Relaxed structures from a DFT study of Ge on As's site at the intrinsic stacking fault on (111) in InAs (F-43m)

They can include metastable forms, forms that only their symmetry keeps from distorting, and reference structures, such as a clean host or a free molecule. Many lattices were held, and may come from another functional. Learned potentials proposed many of the starting structures, and made any amorphous part.

A periodic cell with the fault and a point defect at one site (95 As, 1 Ge and 96 In atoms, charge -1), relaxed in r2SCAN:
192
Lattice="13.0058 -7.5089 0 0 15.0178 0 0 0 28.3332" pbc="T T T"
As 6.5 -3.753 2.644
As 10.838 -3.756 2.645
As 0.001 -0.002 2.647
As 4.336 -0.001 2.645
As 8.672 -0.001 2.649
As 2.169 3.753 2.645
As 6.508 3.756 2.644
As 10.84 3.753 2.645
As 0.001 7.502 2.645
As 4.336 7.508 2.649
As 8.671 7.508 2.645
As 2.168 11.262 2.645
In 8.668 -5.005 3.529
In 2.17 -1.253 3.535
In 6.503 -1.251 3.538
In 10.839 -1.254 3.538
In 0.001 2.503 3.535
In 4.341 2.504 3.529
In 8.674 2.502 3.538
In 2.169 6.254 3.538
In 6.505 6.258 3.538
In 10.838 6.256 3.535
In 0.001 10.006 3.528
In 4.335 10.011 3.538
As 8.666 -5.004 6.177
As 2.168 -1.252 6.184
As 6.502 -1.252 6.19
As 10.84 -1.257 6.19
As 0.002 2.499 6.184
As 4.343 2.505 6.177
As 8.675 2.503 6.19
As 2.169 6.252 6.19
As 6.507 6.257 6.19
As 10.842 6.257 6.184
As 0.002 10.003 6.177
As 4.334 10.012 6.19
In 10.832 -6.255 7.071
In 4.332 -2.502 7.082
In 8.67 -2.505 7.077
In 10.843 1.248 7.077
In 2.178 1.254 7.071
In 6.506 1.253 7.078
In 0.002 4.998 7.082
In 4.34 5.003 7.078
In 8.677 5.007 7.082
In 2.168 8.756 7.077
In 6.504 8.762 7.077
In 0.002 12.504 7.071
As 10.848 -6.264 9.708
As 4.328 -2.499 9.732
As 8.672 -2.507 9.727
As 2.16 1.245 9.708
As 6.502 1.251 9.727
As 10.842 1.251 9.727
As 0.002 4.994 9.732
As 4.336 5.002 9.727
As 8.68 5.009 9.732
As 2.167 8.76 9.727
As 6.506 8.76 9.727
As 0.001 12.524 9.708
In 6.498 -3.752 10.615
In 10.836 -3.772 10.624
In 4.325 0.01 10.624
In 8.672 -0.001 10.612
In 2.173 3.737 10.624
In 6.511 3.757 10.615
In 10.855 3.757 10.624
In 0.002 7.5 10.615
In 4.337 7.508 10.612
In 8.684 7.519 10.624
In 2.154 11.267 10.624
In 0.001 -0.001 10.678
As 6.497 -3.752 13.277
As 10.82 -3.76 13.284
Ge 0.002 -0.001 13.275
As 4.342 0.017 13.283
As 8.671 -0.002 13.272
As 10.85 3.739 13.283
As 2.186 3.751 13.284
As 6.509 3.757 13.277
As 0 7.501 13.277
As 4.335 7.508 13.272
As 8.664 7.525 13.283
As 2.155 11.248 13.283
In 2.114 1.22 14.14
In -0.001 4.987 14.14
In 8.685 5.013 14.14
In 10.892 8.726 14.139
In 4.32 12.522 14.139
In -0.001 12.576 14.138
In 8.667 -2.5 14.155
In 10.836 1.245 14.155
In 6.509 1.251 14.155
In 4.338 5.01 14.155
In 2.169 8.754 14.155
In 6.497 8.76 14.155
As 10.829 -6.252 16.822
As 4.33 -2.499 16.813
As 8.671 -2.502 16.823
As 2.177 1.258 16.822
As 6.504 1.252 16.823
As 10.838 1.252 16.823
As 0 5 16.814
As 4.336 5.007 16.823
As 8.677 5.01 16.814
As 2.168 8.761 16.823
As 6.502 8.761 16.823
As 0 12.505 16.821
In 10.838 -3.76 17.703
In 6.497 -3.749 17.692
In 0.001 0.001 17.681
In 4.331 0.005 17.703
In 8.671 0.001 17.701
In 2.169 3.749 17.704
In 6.51 3.76 17.693
In 10.844 3.758 17.703
In 0.001 7.502 17.692
In 4.336 7.51 17.701
In 8.676 7.513 17.703
In 2.162 11.268 17.702
As -0.001 0.002 20.349
As 6.503 -3.753 20.355
As 10.839 -3.749 20.363
As 4.337 -0.001 20.363
As 8.67 0.002 20.361
As 2.165 3.76 20.364
As 6.501 3.756 20.355
As 10.833 3.756 20.363
As -0.001 7.512 20.354
As 4.334 7.51 20.361
As 8.667 7.507 20.364
As 2.171 11.264 20.362
In 8.671 -5.005 21.238
In 6.504 -1.252 21.243
In 2.163 -1.248 21.239
In 10.84 -1.247 21.243
In -0.001 2.5 21.239
In 4.333 2.504 21.238
In 8.667 2.505 21.243
In 2.165 6.262 21.243
In 6.501 6.256 21.243
In 10.841 6.261 21.239
In -0.001 10.015 21.237
In 4.338 10.014 21.243
As 8.67 -5.005 23.898
As 2.167 -1.251 23.898
As 6.503 -1.25 23.901
As 10.837 -1.25 23.901
As -0.001 2.504 23.898
As 4.334 2.503 23.898
As 8.669 2.503 23.901
As 2.167 6.259 23.901
As 6.501 6.258 23.902
As 10.837 6.258 23.899
As -0.001 10.013 23.898
As 4.335 10.012 23.901
In 10.838 -6.257 24.783
In 4.335 -2.502 24.782
In 8.67 -2.503 24.785
In 2.166 1.252 24.783
In 6.502 1.253 24.785
In 10.839 1.253 24.785
In -0.001 5.007 24.782
In 4.335 5.006 24.785
In 8.67 5.007 24.782
In 2.166 8.762 24.784
In 6.503 8.762 24.785
In 0 12.517 24.783
As 10.838 -6.258 27.439
As 4.334 -2.503 27.438
As 8.67 -2.503 27.441
As 2.167 1.251 27.439
As 6.503 1.252 27.441
As 10.838 1.251 27.441
As 0 5.004 27.438
As 4.336 5.006 27.441
As 8.672 5.006 27.438
As 2.167 8.76 27.44
As 6.502 8.76 27.441
As 0 12.515 27.439
In 6.501 -3.753 28.325
In 10.838 -3.755 28.325
In 0 0 28.326
In 4.336 0 28.325
In 8.671 0 28.328
In 2.168 3.754 28.325
In 6.505 3.755 28.325
In 10.839 3.754 28.325
In 0 7.507 28.325
In 4.335 7.509 28.328
In 8.671 7.509 28.325
In 2.168 11.263 28.325

A periodic cell with the fault and a point defect at one site (95 As, 1 Ge and 96 In atoms, charge -1), relaxed in r2SCAN:
192
Lattice="13.0058 -7.5089 0 0 15.0178 0 0 0 28.3332" pbc="T T T"
As 6.501 -3.755 2.646
As 10.838 -3.755 2.647
As -0.001 -0.001 2.647
As 4.335 0 2.645
As 8.669 0 2.643
As 2.167 3.754 2.645
As 6.502 3.754 2.647
As 10.838 3.754 2.643
As -0.001 7.507 2.646
As 4.335 7.508 2.643
As 8.67 7.509 2.643
As 2.167 11.263 2.647
In 8.669 -5.006 3.531
In 2.168 -1.251 3.533
In 6.503 -1.251 3.532
In 10.836 -1.252 3.531
In 0 2.503 3.533
In 4.334 2.502 3.532
In 8.672 2.503 3.53
In 2.168 6.257 3.532
In 6.504 6.259 3.53
In 10.837 6.257 3.532
In -0.001 10.011 3.531
In 4.334 10.01 3.531
As 8.668 -5.005 6.184
As 2.167 -1.251 6.186
As 6.503 -1.252 6.186
As 10.836 -1.25 6.184
As 0.001 2.502 6.186
As 4.334 2.502 6.185
As 8.672 2.504 6.184
As 2.167 6.257 6.186
As 6.505 6.258 6.184
As 10.838 6.257 6.186
As 0 10.009 6.184
As 4.335 10.009 6.184
In 10.836 -6.255 7.071
In 8.671 -2.503 7.076
In 13.003 -2.503 7.071
In 2.168 1.251 7.08
In 6.505 1.254 7.071
In 10.838 1.252 7.076
In 4.338 5.006 7.071
In 8.671 5.006 7.076
In 2.168 8.76 7.077
In 6.503 8.76 7.076
In 0.001 12.511 7.071
In 4.334 12.512 7.071
As 10.835 -6.255 9.719
As 8.673 -2.504 9.727
As 13.003 -2.502 9.719
As 2.168 1.252 9.726
As 6.506 1.254 9.719
As 10.838 1.252 9.726
As 4.339 5.007 9.719
As 8.67 5.006 9.727
As 2.168 8.762 9.727
As 6.504 8.76 9.727
As 0.001 12.511 9.72
As 4.335 12.511 9.719
In 6.503 -3.753 10.619
In 10.841 -3.755 10.626
In 4.342 -0.003 10.613
In 8.67 0.001 10.62
In 2.168 3.762 10.613
In 6.502 3.754 10.624
In 10.84 3.756 10.621
In 0.001 7.508 10.619
In 4.336 7.508 10.62
In 8.673 7.509 10.621
In 13 7.506 10.612
In 2.169 11.266 10.626
As 6.502 -3.753 13.277
As 10.846 -3.759 13.283
As 0.008 0.005 13.257
As 4.327 0.005 13.258
As 8.669 0 13.278
As 2.168 3.745 13.258
As 6.495 3.75 13.282
As 10.839 3.755 13.278
As 0.001 7.508 13.276
As 4.335 7.507 13.278
As 8.672 7.509 13.278
As 2.168 11.273 13.283
In 4.34 -2.488 14.174
In 8.675 -2.507 14.164
In 6.491 1.24 14.174
In 2.167 1.251 14.227
In 10.838 1.251 14.165
In 0.015 5.002 14.174
In 4.32 5.001 14.174
In 8.665 5.003 14.166
In 13.002 5.021 14.174
In 10.849 8.749 14.174
In 2.167 8.766 14.164
In 6.502 8.76 14.165
As 4.353 -2.498 16.834
As 8.678 -2.505 16.826
As 6.51 1.235 16.834
Ge 2.17 1.253 16.824
As 10.839 1.252 16.825
As 0.013 5.019 16.834
As 4.325 5.02 16.834
As 8.666 5.003 16.827
As 12.99 5.011 16.834
As 10.835 8.744 16.834
As 2.17 8.768 16.826
As 6.504 8.761 16.825
In 6.507 -3.756 17.698
In 10.853 -3.762 17.685
In 0.058 0.033 17.685
In 4.283 0.033 17.686
In 8.676 0 17.7
In 2.17 3.693 17.686
In 6.491 3.747 17.685
In 10.837 3.752 17.7
In 0.001 7.514 17.698
In 4.338 7.514 17.7
In 8.669 7.509 17.7
In 2.169 11.28 17.685
As 10.847 -3.759 20.35
As 6.494 3.749 20.35
As 2.168 11.273 20.35
As 6.508 -3.755 20.359
As 4.351 -0.009 20.36
As 8.673 -0.005 20.361
As 2.167 3.772 20.359
As 10.833 3.755 20.361
As 0.003 7.514 20.359
As 4.332 7.513 20.361
As 8.669 7.504 20.361
As 12.992 7.501 20.359
In 8.678 -5.007 21.232
In 6.504 -1.253 21.249
In 10.843 -1.257 21.232
In 2.168 -1.236 21.232
In 0.014 2.496 21.232
In 4.322 2.495 21.232
In 8.664 2.502 21.232
In 2.167 6.259 21.249
In 6.499 6.252 21.232
In 10.839 6.258 21.249
In 0.003 10.018 21.233
In 4.334 10.019 21.232
As 8.674 -5.008 23.894
As 2.168 -1.252 23.896
As 6.509 -1.255 23.908
As 10.84 -1.253 23.895
As 0 2.504 23.896
As 4.334 2.502 23.896
As 8.668 2.501 23.895
As 2.168 6.264 23.909
As 6.5 6.256 23.895
As 10.832 6.254 23.908
As 0 10.015 23.895
As 4.335 10.014 23.895
In 10.841 -6.258 24.78
In 4.335 -2.502 24.78
In 8.676 -2.507 24.784
In 2.167 1.251 24.779
In 6.5 1.252 24.779
In 10.839 1.251 24.774
In 0.001 5.005 24.78
In 4.334 5.004 24.779
In 8.665 5.003 24.782
In 2.167 8.767 24.783
In 6.503 8.761 24.774
In 0.001 12.518 24.78
As 10.838 -6.258 27.439
As 4.335 -2.503 27.439
As 8.672 -2.505 27.442
As 2.167 1.251 27.438
As 6.502 1.252 27.438
As 10.838 1.251 27.434
As -0.001 5.006 27.439
As 4.335 5.005 27.438
As 8.668 5.004 27.44
As 2.167 8.763 27.441
As 6.503 8.761 27.434
As 0 12.515 27.439
In 6.503 -3.755 28.323
In 10.84 -3.756 28.325
In 0 0 28.325
In 4.335 0 28.322
In 8.67 0 28.319
In 2.167 3.754 28.321
In 6.501 3.754 28.325
In 10.838 3.754 28.32
In -0.001 7.509 28.323
In 4.335 7.509 28.319
In 8.67 7.509 28.319
In 2.168 11.265 28.325

A periodic cell with the fault and a point defect at one site (95 As, 1 Ge and 96 In atoms, charge -1), relaxed in r2SCAN:
192
Lattice="13.0058 -7.5089 0 0 15.0178 0 0 0 28.3332" pbc="T T T"
In 6.502 -3.753 -0.002
In 8.67 0.001 -0.001
In 10.84 3.755 -0.001
In 0.001 7.508 -0.002
In 4.336 7.508 -0.001
In 8.672 7.51 -0.001
As 6.501 -3.753 2.65
As 10.834 -3.751 2.637
As 0.002 0.001 2.646
As 4.334 0.001 2.646
As 2.169 3.753 2.646
As 6.51 3.758 2.639
As 0.001 7.506 2.649
As 2.168 11.257 2.637
As 8.668 0.001 2.651
As 10.842 3.757 2.651
As 4.335 7.506 2.65
As 8.674 7.51 2.651
In 8.671 -5.003 3.538
In 12.999 -5.001 3.533
In 10.836 -1.252 3.537
In 6.499 -1.249 3.543
In 4.344 2.508 3.533
In 8.673 2.506 3.538
In 2.168 6.253 3.543
In 6.506 6.257 3.538
In 10.843 6.26 3.544
In 0.003 10.011 3.538
In 4.334 10.01 3.537
In 2.169 13.758 3.533
As 8.673 -5.004 6.189
As 10.839 -1.253 6.188
As 2.168 -1.241 6.172
As 6.496 -1.246 6.194
As 0.009 2.498 6.172
As 4.327 2.498 6.173
As 8.669 2.505 6.189
As 2.169 6.248 6.194
As 6.504 6.255 6.189
As 10.848 6.263 6.195
As 0.003 10.013 6.189
As 4.334 10.013 6.188
In 10.85 -6.245 7.082
In 8.665 -2.498 7.073
In 13.003 -2.518 7.081
In 2.168 1.252 7.138
In 6.493 1.263 7.082
In 10.839 1.252 7.068
In 4.341 4.991 7.082
In 8.679 5.011 7.074
In 2.169 8.753 7.073
In 6.503 8.761 7.068
In 0.017 12.519 7.082
In 4.321 12.519 7.081
As 4.349 -2.5 9.733
As 8.676 -2.505 9.727
As 6.509 1.238 9.733
Ge 2.17 1.253 9.726
As 10.839 1.252 9.72
As 0.01 5.017 9.732
As 4.326 5.018 9.733
As 8.667 5.004 9.727
As 12.992 5.009 9.733
As 10.833 8.747 9.733
As 2.168 8.766 9.727
As 6.503 8.761 9.72
In 10.851 -3.761 10.595
In 0.055 0.032 10.586
In 4.284 0.031 10.588
In 8.676 0.001 10.603
In 13.004 0.003 10.601
In 2.169 3.694 10.587
In 6.492 3.748 10.594
In 10.838 3.751 10.603
In 4.339 7.513 10.603
In 8.667 7.511 10.603
In 2.168 11.278 10.595
In 6.505 11.26 10.601
As 6.502 -3.755 13.27
As 10.842 -3.757 13.267
As 4.345 -0.006 13.271
As 8.67 0 13.272
As 2.167 3.766 13.27
As 6.499 3.752 13.267
As 10.838 3.754 13.271
As -0.001 7.509 13.27
As 4.335 7.509 13.272
As 8.67 7.509 13.272
As 12.996 7.503 13.27
As 2.167 11.268 13.268
In 8.674 -2.506 14.149
In 2.167 1.251 14.135
In 8.666 5.003 14.15
In 2.166 8.765 14.149
In 10.843 -6.261 14.158
In 4.335 -2.498 14.158
In 6.497 1.248 14.158
In 10.837 1.251 14.154
In 0.004 5.003 14.158
In 4.329 5.003 14.158
In 13.004 5.012 14.158
In 6.502 8.76 14.154
As 10.836 -6.255 16.826
As 8.67 -2.502 16.819
As 13.003 -2.503 16.826
As 2.168 1.252 16.811
As 6.505 1.254 16.827
As 10.838 1.252 16.822
As 4.338 5.007 16.826
As 8.671 5.007 16.819
As 2.168 8.76 16.819
As 6.503 8.76 16.822
As 0.001 12.512 16.826
As 4.334 12.513 16.826
In 6.504 -3.754 17.701
In 10.836 -3.752 17.706
In 0.003 0.002 17.696
In 4.332 0.002 17.699
In 8.671 0 17.703
In 2.168 3.751 17.699
In 6.506 3.756 17.705
In 10.838 3.755 17.703
In 0.001 7.51 17.701
In 4.336 7.51 17.703
In 8.671 7.509 17.703
In 2.168 11.261 17.706
As 6.503 -3.755 20.359
As 10.837 -3.755 20.364
As -0.001 0 20.356
As 4.333 0 20.358
As 8.671 -0.001 20.361
As 2.167 3.753 20.358
As 6.502 3.754 20.363
As 10.836 3.754 20.361
As -0.001 7.509 20.359
As 4.335 7.51 20.361
As 8.669 7.508 20.361
As 2.167 11.262 20.364
In 8.669 -5.006 21.246
In 2.166 -1.251 21.244
In 6.501 -1.251 21.242
In 10.839 -1.251 21.246
In 0 2.501 21.244
In 4.334 2.502 21.244
In 8.669 2.502 21.246
In 13.004 2.502 21.246
In 2.167 6.256 21.242
In 6.502 6.257 21.246
In 10.839 6.258 21.242
In 4.336 10.012 21.246
As 8.67 -5.006 23.902
As 2.167 -1.252 23.9
As 6.501 -1.25 23.898
As 10.837 -1.252 23.902
As 0 2.503 23.9
As 4.334 2.502 23.9
As 8.671 2.502 23.902
As 2.168 6.255 23.898
As 6.503 6.258 23.902
As 10.838 6.258 23.898
As -0.001 10.011 23.902
As 4.335 10.011 23.902
In 10.838 -6.258 24.786
In 4.335 -2.503 24.786
In 8.668 -2.502 24.785
In 2.167 1.251 24.788
In 6.503 1.252 24.787
In 10.839 1.251 24.79
In 0 5.006 24.786
In 4.336 5.005 24.787
In 8.672 5.007 24.786
In 2.167 8.757 24.785
In 6.503 8.761 24.79
In -0.001 12.515 24.786
As 10.839 -6.257 27.439
As 4.336 -2.502 27.439
As 8.668 -2.501 27.438
As 2.168 1.252 27.441
As 6.504 1.252 27.44
As 10.839 1.252 27.444
As 0.001 5.006 27.439
As 4.336 5.006 27.44
As 8.675 5.009 27.439
As 2.168 8.756 27.438
As 6.503 8.761 27.444
As 0 12.515 27.439
In 10.836 -3.753 28.321
In 0 0 28.33
In 4.337 0 28.33
In 2.169 3.755 28.33
In 6.508 3.757 28.324
In 2.168 11.26 28.321

A periodic cell with the fault and a point defect at one site (95 As, 1 Ge and 96 In atoms, charge -1), relaxed in r2SCAN:
192
Lattice="13.0058 -7.5089 0 0 15.0178 0 0 0 28.3332" pbc="T T T"
In 10.833 -3.769 0.003
In 4.325 0.012 0.003
In 2.172 3.741 0.003
In 10.852 3.758 0.003
In 8.68 7.521 0.003
In 2.152 11.267 0.003
In -0.001 0 0.059
As 6.506 -3.756 2.647
Ge 0 0 2.648
As 8.67 0 2.644
As 6.498 3.753 2.647
As -0.001 7.514 2.647
As 4.334 7.51 2.644
As 10.847 -3.744 2.655
As 4.34 -0.013 2.656
As 2.158 3.766 2.655
As 10.823 3.757 2.655
As 8.665 7.497 2.655
As 2.18 11.266 2.655
In 8.681 -5.012 3.512
In 6.506 -1.25 3.52
In 2.114 -1.22 3.504
In 10.836 -1.249 3.52
In 0 2.442 3.504
In 4.324 2.498 3.512
In 8.669 2.5 3.52
In 2.169 6.261 3.52
In 6.499 6.259 3.52
In 10.891 6.289 3.503
In -0.001 10.025 3.512
In 4.336 10.01 3.52
As 8.678 -5.009 6.177
As 2.182 -1.259 6.179
As 6.505 -1.255 6.182
As 10.842 -1.247 6.182
As 0 2.52 6.179
As 4.328 2.499 6.177
As 8.665 2.504 6.182
As 10.824 6.25 6.178
As 2.165 6.262 6.182
As 6.501 6.253 6.182
As 0 10.021 6.177
As 4.34 10.013 6.182
In 10.853 -6.265 7.053
In 4.335 -2.502 7.071
In 8.676 -2.506 7.057
In 2.154 1.244 7.054
In 6.497 1.25 7.056
In 10.839 1.258 7.056
In 0.001 5.006 7.071
In 4.331 5.003 7.056
In 8.672 5.007 7.071
In 2.167 8.767 7.056
In 6.509 8.759 7.056
In 0 12.532 7.053
As 10.839 -6.257 9.717
As 4.342 -2.505 9.729
As 8.674 -2.503 9.718
As 2.168 1.252 9.717
As 6.501 1.25 9.718
As 10.838 1.255 9.717
As 0.001 5.014 9.729
As 4.333 5.006 9.718
As 8.665 5.003 9.729
As 2.169 8.764 9.718
As 6.506 8.759 9.718
As 0.001 12.516 9.717
In 6.509 -3.756 10.609
In 10.841 -3.756 10.607
In 0.001 0.001 10.604
In 4.334 0.001 10.607
In 8.671 0.001 10.603
In 2.167 3.754 10.607
In 6.498 3.752 10.609
In 10.84 3.758 10.607
In 0.001 7.516 10.609
In 4.336 7.51 10.603
In 8.674 7.509 10.607
In 2.168 11.267 10.607
As 6.505 -3.755 13.274
As 10.838 -3.755 13.273
As 0.001 0 13.271
As 4.335 0.001 13.273
As 8.671 0 13.27
As 2.169 3.754 13.273
As 6.501 3.754 13.274
As 10.84 3.755 13.273
As 0.001 7.512 13.274
As 4.336 7.509 13.27
As 8.671 7.51 13.273
As 2.167 11.263 13.273
In 10.839 -6.258 14.162
In 4.336 -2.503 14.158
In 8.671 -2.502 14.162
In 2.167 1.251 14.162
In 6.503 1.251 14.162
In 10.837 1.252 14.162
In 0 5.007 14.158
In 4.335 5.007 14.162
In 8.67 5.006 14.158
In 2.169 8.761 14.162
In 6.503 8.76 14.162
In 0 12.516 14.162
As 10.839 -6.255 16.825
As 4.334 -2.5 16.822
As 8.672 -2.501 16.825
As 2.169 1.253 16.825
As 6.505 1.253 16.825
As 10.838 1.253 16.825
As 0.001 5.006 16.821
As 4.336 5.008 16.825
As 8.673 5.009 16.822
As 2.169 8.762 16.825
As 6.503 8.761 16.825
As 0.001 12.517 16.825
In 6.502 -3.751 17.706
In 10.84 -3.752 17.71
In 0.001 0.002 17.711
In 4.337 0.002 17.71
In 8.672 0.002 17.713
In 2.169 3.757 17.71
In 6.507 3.758 17.706
In 10.839 3.756 17.71
In 0.001 7.509 17.706
In 4.336 7.511 17.713
In 8.672 7.511 17.71
In 2.169 11.265 17.71
As 6.499 -3.752 20.359
As 10.838 -3.754 20.362
As 0 0.001 20.364
As 4.335 0.001 20.362
As 8.67 0.001 20.366
As 2.168 3.755 20.362
As 6.506 3.757 20.359
As 10.838 3.755 20.363
As 0 7.505 20.359
As 4.335 7.51 20.367
As 8.67 7.51 20.362
As 2.167 11.264 20.363
In 8.666 -5.003 21.245
In 4.34 2.506 21.245
In 0 10.008 21.245
In 2.168 -1.25 21.253
In 6.502 -1.251 21.253
In 10.839 -1.252 21.254
In 0 2.504 21.252
In 8.671 2.505 21.253
In 2.167 6.257 21.254
In 6.504 6.258 21.253
In 10.838 6.258 21.252
In 4.335 10.014 21.253
As 8.664 -5.002 23.894
As 10.837 -1.255 23.905
As 2.166 -1.25 23.902
As 6.499 -1.249 23.905
As 0 2.502 23.902
As 4.34 2.507 23.894
As 8.673 2.506 23.905
As 2.167 6.254 23.906
As 6.505 6.26 23.905
As 10.839 6.259 23.902
As -0.001 10.006 23.894
As 4.331 10.014 23.905
In 10.83 -6.252 24.789
In 4.331 -2.5 24.799
In 8.666 -2.503 24.792
In 10.84 1.249 24.792
In 2.175 1.257 24.789
In 6.504 1.256 24.792
In -0.001 5.002 24.798
In 4.339 5.006 24.792
In 8.674 5.009 24.798
In 2.165 8.758 24.792
In 6.501 8.765 24.792
In 0 12.507 24.789
As 10.846 -6.262 27.428
As 4.326 -2.498 27.449
As 8.669 -2.505 27.443
As 2.158 1.247 27.428
As 6.501 1.253 27.443
As 10.839 1.252 27.443
As -0.001 4.996 27.449
As 4.335 5.004 27.443
As 8.678 5.011 27.449
As 2.165 8.761 27.443
As 6.503 8.762 27.443
As -0.001 12.524 27.428
In 6.495 -3.75 28.326
In 8.67 0 28.323
In 6.509 3.759 28.326
In -0.001 7.501 28.326
In 4.335 7.509 28.323

A periodic cell with the fault and a point defect at one site (95 As, 1 Ge and 96 In atoms, charge -1), relaxed in r2SCAN:
192
Lattice="13.0058 -7.5089 0 0 15.0178 0 0 0 28.3332" pbc="T T T"
As 6.508 -3.753 2.644
As 10.846 -3.758 2.637
As 4.351 -0.007 2.64
As 8.673 -0.003 2.644
As 2.169 3.772 2.641
As 6.496 3.751 2.636
As 10.834 3.756 2.644
As 0.004 7.513 2.644
As 4.333 7.513 2.644
As 8.67 7.506 2.644
As 12.992 7.502 2.639
As 2.168 11.273 2.637
In 8.677 -5.006 3.517
In 10.843 -1.254 3.517
In 2.169 -1.235 3.514
In 6.504 -1.25 3.532
In 0.015 2.496 3.514
In 4.323 2.496 3.515
In 8.666 2.503 3.517
In 2.169 6.258 3.532
In 6.5 6.254 3.517
In 10.84 6.259 3.531
In 0.003 10.018 3.517
In 4.335 10.018 3.517
As 8.674 -5.006 6.179
As 2.168 -1.25 6.178
As 6.51 -1.255 6.192
As 10.842 -1.252 6.179
As 0.001 2.504 6.179
As 4.336 2.504 6.179
As 8.668 2.503 6.179
As 2.168 6.266 6.192
As 6.501 6.256 6.179
As 10.834 6.255 6.191
As 0.001 10.015 6.179
As 4.337 10.016 6.179
In 10.842 -6.256 7.063
In 4.335 -2.499 7.063
In 8.678 -2.505 7.067
In 2.169 1.252 7.062
In 6.501 1.251 7.064
In 10.839 1.253 7.058
In 0.003 5.005 7.063
In 4.334 5.005 7.064
In 8.667 5.004 7.067
In 2.169 8.768 7.067
In 6.504 8.76 7.058
In 0.002 12.518 7.063
As 10.839 -6.256 9.721
As 4.335 -2.502 9.722
As 8.674 -2.504 9.724
As 2.169 1.253 9.72
As 6.503 1.252 9.722
As 10.838 1.252 9.716
As 0 5.006 9.722
As 4.336 5.007 9.722
As 8.669 5.006 9.724
As 2.169 8.765 9.724
As 6.504 8.761 9.716
As 0.001 12.515 9.721
In 6.504 -3.754 10.606
In 10.841 -3.755 10.615
In 0.001 0.001 10.608
In 4.336 0.001 10.611
In 8.672 0.001 10.609
In 2.168 3.755 10.611
In 6.502 3.755 10.611
In 10.839 3.755 10.609
In 0 7.51 10.606
In 4.337 7.51 10.609
In 8.671 7.511 10.609
In 2.169 11.266 10.615
As 10.838 -3.755 13.277
As 0 0 13.272
As 4.334 0 13.274
As 8.671 0 13.272
As 13.004 0 13.27
As 2.167 3.754 13.274
As 6.503 3.754 13.274
As 10.838 3.753 13.272
As 4.336 7.509 13.272
As 8.67 7.51 13.272
As 2.167 11.263 13.277
As 6.502 11.262 13.27
In 4.336 -2.504 14.164
In 8.667 -2.503 14.162
In 2.166 1.251 14.166
In 6.502 1.251 14.164
In 10.838 1.25 14.166
In 0 5.007 14.165
In 4.335 5.006 14.164
In 8.671 5.006 14.161
In 13.004 5.006 14.164
In 2.166 8.757 14.162
In 6.502 8.761 14.166
In 10.838 8.759 14.164
As 10.838 -6.257 16.824
As 4.334 -2.503 16.825
As 8.665 -2.501 16.822
As 2.167 1.251 16.827
As 6.502 1.252 16.824
As 10.838 1.251 16.827
As -0.001 5.005 16.825
As 4.335 5.005 16.824
As 8.675 5.009 16.822
As 2.167 8.755 16.822
As 6.502 8.761 16.827
As 0 12.515 16.824
In 6.5 -3.754 17.716
In 10.833 -3.752 17.706
In -0.001 0 17.714
In 4.335 0 17.715
In 8.669 0.001 17.715
In 2.167 3.755 17.715
In 6.507 3.757 17.706
In 10.84 3.755 17.715
In -0.001 7.507 17.716
In 4.335 7.507 17.715
In 8.671 7.51 17.715
In 2.167 11.258 17.706
As 6.499 -3.753 20.367
As 10.831 -3.751 20.355
As 0.001 0 20.363
As 4.332 0 20.363
As 8.667 0.001 20.366
As 2.166 3.752 20.364
As 6.507 3.757 20.354
As 10.839 3.756 20.366
As -0.001 7.506 20.367
As 4.334 7.505 20.366
As 8.672 7.51 20.366
As 2.167 11.256 20.355
In 12.996 -5.002 21.25
In 2.167 13.757 21.25
In 8.668 -5.004 21.254
In 10.835 -1.252 21.254
In 6.498 -1.249 21.259
In 4.342 2.507 21.25
In 8.67 2.506 21.253
In 2.167 6.252 21.259
In 6.505 6.256 21.253
In 10.842 6.26 21.259
In 0.001 10.009 21.254
In 4.333 10.009 21.254
As 8.672 -5.005 23.905
As 10.838 -1.253 23.905
As 2.168 -1.242 23.889
As 6.494 -1.247 23.91
As 0.008 2.499 23.889
As 4.327 2.498 23.889
As 8.67 2.504 23.904
As 2.167 6.248 23.91
As 6.503 6.256 23.904
As 10.846 6.263 23.91
As 0.001 10.013 23.904
As 4.333 10.012 23.905
In 10.849 -6.246 24.797
In 8.664 -2.499 24.788
In 13.002 -2.517 24.798
In 6.493 1.263 24.797
In 10.839 1.251 24.786
In 4.34 4.992 24.797
In 8.677 5.01 24.788
In 2.167 8.753 24.788
In 6.503 8.761 24.787
In 0.015 12.519 24.797
In 4.321 12.518 24.798
In 2.167 1.251 24.851
As 8.675 -2.504 27.442
As 6.508 1.239 27.449
Ge 2.17 1.253 27.44
As 10.838 1.252 27.44
As 4.327 5.018 27.449
As 8.667 5.005 27.442
As 12.993 5.01 27.45
As 2.168 8.765 27.442
As 6.503 8.761 27.44
As 4.35 -2.5 27.45
As 0.01 5.017 27.451
As 10.835 8.748 27.45
In 6.505 -3.757 28.316
In 10.85 -3.76 28.306
In 0.056 0.033 28.297
In 4.284 0.032 28.298
In 8.674 0.001 28.315
In 2.169 3.694 28.299
In 6.493 3.749 28.305
In 10.838 3.753 28.315
In -0.001 7.513 28.316
In 4.337 7.512 28.315
In 8.669 7.51 28.315
In 2.168 11.277 28.306
